Relaxed structures: amorphous Ge5S76Se19

A learned potential made each cell by melting and quenching, and DFT then relaxed it at 0 K.

A cell of the glass, with its volume free (Ge5S76Se19), relaxed in r2SCAN+rVV10:
100
Lattice="14.1805 0 0 0 14.1805 0 0 0 14.1805" pbc="T T T"
S 0.661 13.719 0.025
S 10.693 4.104 0.056
S 7.404 9.659 0.107
S 9.162 2.741 0.195
S 7.77 7.666 0.213
S 13.526 5.936 0.345
S 4.989 12.1 0.902
Se 13.941 3.896 0.969
S 0.47 11.956 1.085
S 3.185 3.536 1.244
S 10.808 9.853 1.807
Se 9.699 13.408 1.922
S 3.71 10.92 1.962
S 3.696 1.74 2.127
S 11.851 12.971 2.057
Ge 8.42 3.1 2.291
S 1.537 4.145 2.303
Se 12.521 6.635 2.273
S 3.325 7 2.293
Se 12.795 8.926 2.251
S 5.108 7.992 2.466
S 12.863 0.503 2.614
Se 7.076 5.029 2.552
Se 7.069 1.181 2.731
Se 1.959 12.099 2.668
S 1.884 8.284 3.08
S 8.794 6.304 3.164
S 5.202 2.19 3.434
Se 10.492 3.066 3.466
Se 9.662 9.594 3.664
S 6.457 12.18 4.121
S 5.808 7.792 4.382
S 0.977 7.168 4.545
S 4.637 13.062 4.519
Se 13.501 0.006 4.653
S 3.484 5.015 5.006
S 8.86 6.109 5.188
S 10.943 10.664 5.156
S 10.138 13.962 5.236
Ge 10.232 4.33 5.442
S 5.114 9.431 5.428
S 6.639 10.783 5.618
S 4.8 0.312 5.945
S 11.817 0.691 5.956
S 12.314 5.065 6.013
Se 2.531 6.776 6.048
S 9.924 12.114 6.142
S 7.778 2.377 6.165
S 3.237 3.386 6.154
S 6.403 3.924 6.239
S 11.402 8.013 6.903
S 9.442 3.056 7.156
Se 0.074 10.825 7.211
S 7.891 8.71 7.446
S 4.83 3.533 7.515
S 11.844 6.07 7.713
S 4.371 13.465 7.738
S 6.57 7.198 7.936
S 1.004 9.069 8.037
Se 3.121 9.732 8.254
S 7.859 5.705 8.368
S 1.222 12.409 8.517
S 11.301 9.125 8.585
S 8.941 13.975 8.691
S 12.449 3.258 9.154
S 7.284 12.894 9.233
S 5.613 14.131 9.172
Ge 9.179 8.679 9.3
S 2.535 1.804 9.584
S 2.315 11.259 9.715
S 14.165 3.86 10.023
Se 8.815 6.531 10.222
S 9.921 0.202 10.42
Se 6.166 3.005 10.56
S 3.632 5.74 10.614
S 6.498 9.898 10.606
S 0.822 2.057 10.665
S 9.638 2.276 10.768
S 8.53 10.253 10.788
S 13 10.773 10.833
S 11.466 2.973 11.044
Ge 3.904 2.572 11.224
S 5.651 6.267 11.163
S 13.01 12.555 11.735
Se 1.191 8.251 11.845
S 2.983 4.491 12.056
S 6.302 4.626 12.093
Se 0.992 13.103 12.142
Se 13.276 9.068 12.309
S 7.138 0.464 12.457
S 3.882 0.91 12.764
S 10.11 5.448 12.784
Ge 5.732 9.851 12.752
S 4.682 11.832 13.059
S 4.158 8.271 13.324
S 7.856 12.836 13.252
S 2.404 9.249 13.528
Se 9.916 7.46 13.593
S 5.691 1.23 13.69
S 9.739 13.193 13.816

A cell of the glass, with its volume free (Ge5S76Se19), relaxed in r2SCAN+rVV10:
100
Lattice="13.9866 0 0 0 13.9866 0 0 0 13.9866" pbc="T T T"
Se 9.741 11.024 0.049
S 11.345 5.849 0.286
S 8.697 7.667 0.31
S 10.371 8.883 0.257
S 0.596 8.938 0.485
S 13.111 4.837 0.61
S 11.198 2.336 0.767
Se 7.316 2.184 0.929
Ge 4.774 12.682 0.908
S 0.385 13.448 0.911
S 4.847 5.879 1.04
S 1.936 3.388 1.242
S 11.091 12.082 1.441
S 3.876 0.645 1.507
S 4.033 7.625 1.587
S 6.903 12.583 1.622
S 12.446 3.471 1.976
S 3.306 11.345 1.967
S 8.063 7.192 2.172
Ge 2.225 13.299 2.199
S 0.405 8.971 2.531
S 6.171 2.857 2.69
S 1.642 4.543 2.934
S 9.35 5.721 3.028
S 12.82 7.757 3.063
S 7.45 9.962 3.242
S 10.291 12.335 3.318
S 9.377 0.188 3.385
Se 11.097 9.082 3.52
S 6.718 11.943 3.528
S 3.227 7.328 3.591
S 10.745 1.571 4.04
S 1.472 13.926 4.216
S 7.448 3.016 4.252
S 0.12 12.301 4.366
Se 3.079 4.035 4.453
S 4.372 6.045 4.511
Se 7.992 5.147 4.646
S 6.653 8.925 4.77
S 13.298 4.739 5.231
S 2.127 9.865 5.285
S 4.922 0.667 5.507
S 11.418 5.192 5.546
S 11.049 9.188 5.732
Se 0.552 6.532 5.886
S 0.591 11.215 5.956
Se 4.043 12.697 5.97
S 10.434 1.693 6.065
S 9.489 7.989 6.323
S 7.84 9.207 6.451
S 11.65 12.701 6.849
S 5.148 3.917 6.919
S 12.01 0.759 6.97
S 2.424 8.841 7.024
S 5.776 11.797 7.114
Ge 4.271 1.872 7.282
S 2.031 2.168 7.506
S 1.552 5.533 7.567
S 4.39 8.907 7.618
S 11.061 4.92 7.687
Se 1.178 0.199 7.881
S 8.754 12.385 8.262
S 12.595 3.906 8.411
S 4.877 10.7 8.55
S 10.83 12.017 8.561
Se 5.084 4.594 9.036
Se 0.088 5.449 9.177
Se 11.6 8.467 9.196
S 1.836 11.355 9.317
Se 5.04 1.22 9.476
S 6.377 2.989 9.756
S 8.517 5.72 9.844
S 2.163 13.266 9.766
S 8.181 9.102 9.905
Se 13.631 11.261 10.065
S 8.045 12.67 10.109
S 13.21 9.128 10.488
S 10.011 9.513 10.556
Se 8.666 0.769 10.698
S 12.612 0.846 10.725
S 10.366 5.597 10.772
S 1.792 2.305 10.912
Se 7.396 7.245 10.953
S 3.155 6.729 11.301
S 10.581 3.68 11.449
Se 13.727 2.608 11.626
Se 3.164 8.891 11.592
S 11.847 13.594 12.1
S 5.901 10.878 12.258
S 2.929 1.745 12.555
S 4.804 12.606 12.635
Se 9.782 0.369 12.678
S 4.356 3.217 12.666
S 1.845 5.932 12.682
S 4.887 9.327 13.036
S 0.772 12.13 13.374
Ge 10.154 4.015 13.647
S 13.547 10.494 13.633
Se 7.763 4.131 13.687
Ge 3.242 4.691 13.949

A cell of the glass, with its volume free (Ge5S76Se19), relaxed in r2SCAN+rVV10:
100
Lattice="14.1901 0 0 0 14.1901 0 0 0 14.1901" pbc="T T T"
S 12.015 2.919 0.8
S 1.007 2.641 1.142
S 7.451 6.576 1.051
Se 2.17 8.743 1.228
S 12.734 4.83 1.287
S 7.645 8.532 1.529
S 3.008 2.688 1.629
S 11.086 11.238 1.697
S 4.993 13.7 1.791
Se 10.948 5.89 1.93
Se 5.648 5.738 2.091
S 4.965 10.515 2.17
S 10.745 2.33 2.262
S 11.004 9.333 2.347
S 3.793 12.258 2.549
S 6.389 3.702 2.645
S 2.854 7.851 3.048
S 8.021 13.424 3.117
S 6.236 0.297 3.216
Se 8.992 8.95 3.247
S 14.177 13.805 3.228
S 3.141 1.913 3.517
S 0.819 10.71 3.513
S 12.121 13.905 3.709
Se 4.605 9.269 3.837
S 11.732 1.686 3.974
S 11.242 5.561 4.132
S 14.03 7.219 4.23
S 0.8 12.54 4.548
S 6.388 3.437 4.63
S 2.601 3.49 4.762
S 12.007 7.233 4.908
Ge 0.454 9.178 5.114
Ge 8.176 12.743 5.239
S 10.026 11.463 5.26
S 8.379 3.628 5.383
Se 6.98 6.741 5.533
S 0.788 3.011 5.591
S 4.787 6.46 5.903
S 7.092 8.873 6.064
S 6.299 12.007 6.231
S 3.321 14.142 6.27
S 2.275 8.885 6.433
S 13.033 9.885 6.48
S 8.617 0.17 6.739
S 4.65 1.254 7.035
S 1.507 0.236 7.314
S 10.172 11.306 7.308
Se 7.89 3.078 7.448
S 12.053 4.483 7.425
S 1.245 2.242 7.452
S 2.121 10.625 7.508
Se 10.613 6.127 7.651
S 9.868 9.328 7.678
S 4.41 6.015 7.818
Ge 7.006 13.333 7.906
Se 0.614 6.48 8.015
S 7.855 8.987 7.971
Ge 0.089 10.063 8.326
S 7.569 4.963 8.545
S 5.417 0.449 8.773
S 13.53 4.836 8.788
S 4.654 7.94 8.757
S 9.382 5.422 9.363
S 13.468 11.783 9.508
Se 0.334 8.138 9.695
S 7.92 12.326 9.68
Se 2.443 4.736 10.42
Se 6.249 11.075 10.428
S 4.833 7.54 10.715
S 3.574 2.876 10.781
S 11.015 8.455 10.755
S 12.945 0.608 11.03
S 8.982 1.822 10.99
S 5.498 3.539 11.148
S 6.703 6.736 11.116
S 9.175 9.412 11.114
S 2.07 11.644 11.346
S 0.04 11.285 11.352
S 2.487 13.647 11.416
Se 14.182 2.313 11.777
S 7.16 0.847 11.877
S 11.347 5.472 11.972
Se 7.898 8.137 12.339
S 5.704 12.096 12.33
S 1.536 5.244 12.373
S 11.574 7.416 12.436
S 9.861 2.648 12.569
S 11.95 0.126 12.716
Se 9.289 4.806 12.738
Se 5.8 3.686 13.272
S 2.763 0.067 13.366
Se 8.95 12.689 13.389
S 6.917 1.601 13.639
Ge 0.776 1.101 13.685
Se 10.511 11.029 13.718
Se 3.18 5.75 13.788
S 7.016 11.542 13.756
S 3.529 7.916 13.855
S 13.433 13.633 13.981

A cell of the glass, with its volume free (Ge5S76Se19), relaxed in r2SCAN+rVV10:
100
Lattice="14.2554 0 0 0 14.2554 0 0 0 14.2554" pbc="T T T"
S 2.88 2.52 0.094
Se 9.414 4.213 0.689
S 0.441 8.384 0.654
Se 6.124 4.648 0.781
Ge 13 9.81 0.931
S 14.032 11.8 1.018
S 12.429 13.118 1.078
S 2.685 5.953 1.19
S 8.412 9.191 1.469
Se 9.505 0.788 1.56
S 5.189 8.368 1.562
S 3.684 13.889 1.7
S 7.655 13.893 1.814
S 8.85 7.303 2.103
S 4.877 1.295 2.175
S 1.803 0.043 2.324
Ge 5.524 6.295 2.361
S 12.823 0.109 2.639
Ge 13.935 7.614 2.636
S 2.5 10.613 2.572
S 13.684 5.363 2.755
S 12.086 8.873 2.758
S 9.179 10.592 2.755
S 3.478 5.527 3.034
S 6.423 0.498 3.234
S 11.863 4.992 3.62
Se 7.458 6.654 3.734
Se 4.357 11.133 3.665
S 1.056 10.212 3.949
S 7.804 11.17 4.128
S 1.134 8.174 4.244
S 1.592 13.535 4.239
S 10.388 13.061 4.311
S 12.416 13.323 4.377
S 4.661 9.163 4.647
Se 9.381 0.516 5.221
S 1.801 0.902 5.477
S 12.172 4.562 5.624
S 5.478 5.564 5.759
S 0.055 1.831 5.895
Se 10.193 9.396 5.892
S 8.122 9.998 5.87
S 4.334 2.638 5.989
S 6.135 3.598 6.004
S 4.378 9.439 6.629
Se 13.06 7.723 6.801
Se 11.225 6.093 6.85
S 11.598 10.933 6.852
S 6.351 6.66 7.218
Se 2.243 9.364 7.23
S 8.68 13.773 7.168
S 1.778 11.517 7.487
S 7.143 0.736 7.566
S 3.291 2.931 7.73
S 13.819 0.93 7.767
S 11.857 0.567 7.881
S 9.481 3.031 7.995
S 3.096 1.026 8.641
S 13.267 8.669 8.693
S 11.872 10.346 8.725
S 7.853 2.195 8.905
S 11.1 2.231 8.95
Se 3.034 6.313 8.85
Se 4.744 12.269 8.93
Se 5.354 6.019 9.103
Se 8.886 7.797 9.161
S 2.576 11.994 9.301
S 5.641 10.315 9.489
S 2.462 8.02 10.136
S 8.02 12.565 10.292
S 14.02 5.293 10.353
S 8.556 5.967 10.374
S 3.361 1.099 10.623
S 0.925 3.616 10.7
S 9.501 9.254 10.723
S 10.388 5.213 10.805
S 5.393 0.647 10.976
S 11.741 13.179 11.039
Se 13.962 1.905 11.179
Ge 6.737 11.022 11.315
S 8.696 13.964 11.656
S 6.221 3.774 11.781
Se 4.25 4.891 11.836
S 12.964 10.207 11.984
S 13.265 12.262 11.975
Se 2.156 7.189 12.149
S 7.997 9.308 12.093
Se 14.092 6.555 12.151
S 5.902 1.898 12.491
S 10.889 6.194 12.592
S 10.281 13.211 12.612
Se 4.101 9.902 13.04
S 5.465 11.676 13.04
S 11.577 9.796 13.452
S 14.005 1.863 13.558
S 5.284 8.217 13.744
S 11.343 4.806 13.995
S 9.076 2.204 14.134
S 0.894 3.293 14.241
Ge 3.926 4.508 14.173

A cell of the glass, with its volume free (Ge5S76Se19), relaxed in r2SCAN+rVV10:
100
Lattice="14.071 0 0 0 14.071 0 0 0 14.071" pbc="T T T"
S 6.759 9.673 0.053
S 7.456 1.607 0.325
S 5.982 11.484 0.544
Se 10.181 10.005 0.559
Se 2.553 13.172 0.743
Ge 13.37 8.697 0.78
S 4.692 4.575 0.892
Se 1.001 4.309 1.172
S 7.668 12.585 1.151
S 11.006 13.73 1.359
S 1.58 6.394 1.498
Se 6.779 4.804 1.636
S 2.505 1.076 1.739
S 13.371 10.728 1.792
S 12.913 2.153 2.26
S 12.673 0.114 2.424
S 14.023 7.249 2.403
S 2.663 9.713 2.37
S 4.398 1.481 2.506
Ge 2.882 11.945 2.755
Se 10.016 3.983 3.073
S 6.515 7.786 3.184
S 9.678 7.48 3.278
S 11.016 6.07 3.374
S 6.569 5.737 3.592
S 12.63 10.066 3.595
S 5.007 12.414 3.575
S 11.804 2.967 3.813
Se 10.5 10.675 3.884
S 7.651 1.621 4.016
S 1.575 9.249 4.116
Se 4.825 8.556 4.308
S 1.424 12.367 4.407
S 4.233 1.446 4.491
Se 1.416 3.622 4.515
Se 10.305 0.016 4.963
S 8.024 13.93 4.961
S 4.677 13.497 5.203
Se 1.334 1.417 5.313
S 8.744 7.723 5.289
S 6.962 2.973 5.355
S 2.119 10.708 5.429
S 10.7 12.05 5.6
Se 3.02 4.858 5.72
S 13.225 0.886 5.889
S 13.676 6.31 5.956
S 8.603 3.942 6.323
S 5.502 8.841 6.423
Se 10.202 7.118 6.692
S 12.483 5.038 7.125
Ge 1.531 6.092 7.122
S 11.239 9.119 7.236
S 4.622 7.431 7.575
S 13.135 13.899 7.575
S 13.812 3.695 7.847
Se 2.506 8.126 7.871
S 7.594 4.523 7.99
S 2.332 12.748 8.279
Se 8.266 0.08 8.357
S 7.821 10.307 8.397
Se 4.177 11.588 8.45
S 3.021 0.58 8.603
S 12.602 8.631 8.593
S 0.967 4.916 8.965
S 12.163 1.039 9.052
S 7.807 8.405 9.127
S 6.881 1.519 9.198
S 9.513 11.306 9.158
S 7.989 3.233 9.537
S 4.232 3.44 10.014
S 3.764 5.484 10.165
S 5.094 12.853 10.189
S 8.837 12.891 10.192
S 10.761 4.94 10.345
S 3.619 0.08 10.555
Se 11.579 8.26 10.625
S 12.326 13.875 10.616
S 12.282 6.267 11.033
Ge 6.619 8.352 11.04
S 4.366 8.465 10.977
S 0.277 13.956 11.207
S 11.123 3.289 11.446
S 7.201 6.276 11.669
Se 0.278 9.86 11.728
Ge 5.121 5.463 11.939
S 4.896 3.224 12.003
S 2.25 11.094 11.958
S 1.037 3.064 12.062
S 7.585 9.961 12.242
Se 3.721 9.775 12.731
S 0.577 1.119 12.773
S 8.088 2.906 13.031
S 0.695 8.249 13.123
S 10.494 11.566 13.061
S 13.976 4.209 13.268
Se 10.262 3.496 13.476
S 11.873 12.907 13.681
S 8.156 13.774 13.673
S 4.272 6.247 13.863
S 11.304 8.222 14.069

A cell of the glass, with its volume free (Ge5S76Se19), relaxed in r2SCAN+rVV10:
100
Lattice="14.1567 0 0 0 14.1567 0 0 0 14.1567" pbc="T T T"
S 12.863 7.42 0.216
S 4.467 10.858 0.263
S 0.639 12.957 0.335
S 6.295 4.111 0.564
S 2.508 13.767 0.574
S 5.908 6.141 0.837
S 2.417 8.347 1.088
S 4.364 9.053 1.157
S 10.489 1.518 1.306
Ge 8.409 4.066 1.359
S 13.472 6.011 1.534
S 11.829 11.613 1.708
Se 3.8 12.442 1.738
S 8.866 6.236 1.824
S 13.945 2.654 2.019
S 8.842 1.058 2.395
S 3.301 3.006 2.416
S 11.328 9.782 2.403
S 6.943 6.56 2.531
S 7.139 12.115 2.511
S 7.43 10.091 2.652
S 4.898 1.791 2.83
S 0.222 0.929 2.96
S 1.899 8.227 3.083
S 8.463 2.881 3.292
S 3.572 4.813 3.373
S 12.566 6.312 3.383
S 12.894 12.279 3.43
Se 11.053 4.712 3.51
S 12.557 0.075 3.669
Ge 9.467 10.1 3.666
S 1.616 10.084 3.822
S 4.293 0.366 4.195
Se 3.649 10.681 4.606
Se 7.295 12.746 4.604
S 12.212 3.209 4.778
Se 9.602 12.186 4.803
S 2.182 4.903 4.903
S 5.151 7.557 5.002
S 9.611 8.262 4.958
S 10.826 2.228 5.871
Se 4.226 1.478 6.103
S 6.73 7.181 6.241
Se 3.915 9 6.182
S 0.486 12.269 6.218
S 8.091 8.704 6.288
S 6.342 2.027 6.412
S 0.193 1.471 6.628
S 2.986 4.435 6.738
S 1.379 13.954 6.904
Se 9.523 3.608 7.021
S 12.651 5.488 7.332
S 11.855 10.566 7.264
S 3.258 6.079 7.939
Se 13.958 10.942 7.887
Se 6.589 11.222 7.9
S 10.89 13.573 7.904
S 7.058 0.988 8.03
S 1.428 6.969 8.248
S 3.138 11.353 8.245
S 4.859 12.494 8.326
S 13.639 2.06 8.46
Ge 10.885 4.831 8.524
S 10.603 11.55 8.485
S 6.714 4.781 8.746
Ge 0.012 5.361 8.96
S 9.499 6.572 8.972
S 0.885 3.296 9.283
S 10.184 0.39 9.51
Ge 6.574 2.647 9.494
S 3.379 9.809 9.556
S 4.32 2.803 9.659
S 3.555 0.916 9.76
S 7.372 10.707 9.909
S 8.086 5.605 10.074
S 7.126 8.687 10.173
S 11.604 4.096 10.542
Se 12.883 5.861 10.914
Se 11.652 0.171 11.212
Se 7.957 2.652 11.42
S 3.257 10.486 11.469
S 4.338 5.387 11.645
S 4.109 7.433 11.623
S 10.121 9.496 11.624
S 3.444 0.39 11.732
S 7.943 0.499 11.956
Se 6.091 8.32 12.099
Se 1.151 10.269 12.132
Se 11.803 10.847 12.09
S 5.004 13.287 12.174
Se 0.455 12.49 12.344
S 10.86 12.821 12.586
S 0.933 2.649 12.736
S 1.389 4.674 12.784
S 6.423 0.13 13.262
S 3.368 4.764 13.347
S 11.118 6.707 13.441
Se 9.656 8.345 13.461
Se 13.341 2.456 14.032
S 9.718 2.898 14.106
